Relaxed crystal structures

Cu6AgGa6 (Immm), relaxed in r2SCAN:
{"group": "Immm", "cell": {"a": 5.017, "b": 8.238, "c": 8.828}, "sites": [["Cu", "4g", 0, 0.247, 0], ["Cu", "8k", 0.25, 0.25, 0.25], ["Ag", "2b", 0, 0.5, 0.5], ["Ga", "4h", 0, 0.153, 0.5], ["Ga", "4i", 0, 0, 0.1709], ["Ga", "4j", 0.5, 0, 0.3394]]}

Mg3Ag2Ga9 (Immm), relaxed in r2SCAN:
{"group": "Immm", "cell": {"a": 4.217, "b": 9.777, "c": 12.212}, "sites": [["Mg", "2a", 0, 0, 0], ["Mg", "4i", 0, 0, 0.2955], ["Ag", "4h", 0, 0.1718, 0.5], ["Ga", "2d", 0.5, 0, 0.5], ["Ga", "8l", 0, 0.2849, 0.1465], ["Ga", "8l", 0, 0.3729, 0.3486]]}

AgZn6Ga6 (Immm), relaxed in r2SCAN:
{"group": "Immm", "cell": {"a": 5.141, "b": 9.457, "c": 8.947}, "sites": [["Zn", "4g", 0, 0.296, 0], ["Zn", "8k", 0.25, 0.25, 0.25], ["Ag", "2b", 0, 0.5, 0.5], ["Ga", "4h", 0, 0.1366, 0.5], ["Ga", "4i", 0, 0, 0.1479], ["Ga", "4j", 0.5, 0, 0.296]]}

Sr3Ag4Ga4 (Immm), relaxed in r2SCAN:
{"group": "Immm", "cell": {"a": 4.413, "b": 4.595, "c": 26.262}, "sites": [["Sr", "2a", 0, 0, 0], ["Sr", "4j", 0.5, 0, 0.3519], ["Ag", "4i", 0, 0, 0.2504], ["Ag", "4j", 0.5, 0, 0.0977], ["Ga", "4i", 0, 0, 0.4516], ["Ga", "4j", 0.5, 0, 0.1978]]}

Sr3Ag4Ga4 (Immm), relaxed in r2SCAN:
{"group": "Immm", "cell": {"a": 14.926, "b": 7.345, "c": 4.708}, "sites": [["Sr", "2d", 0.5, 0, 0.5], ["Sr", "4e", 0.1314, 0, 0], ["Ag", "8n", 0.3324, 0.1895, 0], ["Ga", "4f", 0.2213, 0.5, 0], ["Ga", "4h", 0, 0.1675, 0.5]]}

Ca3Ag4Ga4 (Immm), no spin, relaxed in r2SCAN:
{"group": "Immm", "cell": {"a": 14.373, "b": 7.393, "c": 4.393}, "sites": [["Ca", "2d", 0.5, 0, 0.5], ["Ca", "4e", 0.1268, 0, 0], ["Ag", "8n", 0.3297, 0.1912, 0], ["Ga", "4f", 0.223, 0.5, 0], ["Ga", "4h", 0, 0.1703, 0.5]]}

Ca3Ag4Ga4 (Immm), no spin, relaxed in r2SCAN:
{"group": "Immm", "cell": {"a": 3.802, "b": 4.564, "c": 27.165}, "sites": [["Ca", "2a", 0, 0, 0], ["Ca", "4j", 0.5, 0, 0.3563], ["Ag", "4i", 0, 0, 0.258], ["Ag", "4j", 0.5, 0, 0.094], ["Ga", "4i", 0, 0, 0.4532], ["Ga", "4j", 0.5, 0, 0.1898]]}

Sr3Ag4Ga4 (Immm), relaxed in LDA:
{"group": "Immm", "cell": {"a": 4.219, "b": 4.464, "c": 26.106}, "sites": [["Sr", "2a", 0, 0, 0], ["Sr", "4j", 0.5, 0, 0.3526], ["Ag", "4i", 0, 0, 0.2514], ["Ag", "4j", 0.5, 0, 0.0972], ["Ga", "4i", 0, 0, 0.4517], ["Ga", "4j", 0.5, 0, 0.1957]]}

CaAg3Ga2 (P6/mmm), relaxed in r2SCAN:
{"group": "P6/mmm", "cell": {"a": 5.662, "c": 4.282}, "sites": [["Ca", "1a", 0, 0, 0], ["Ga", "2c", "1/3", "2/3", 0], ["Ag", "3g", 0.5, 0, 0.5]]}
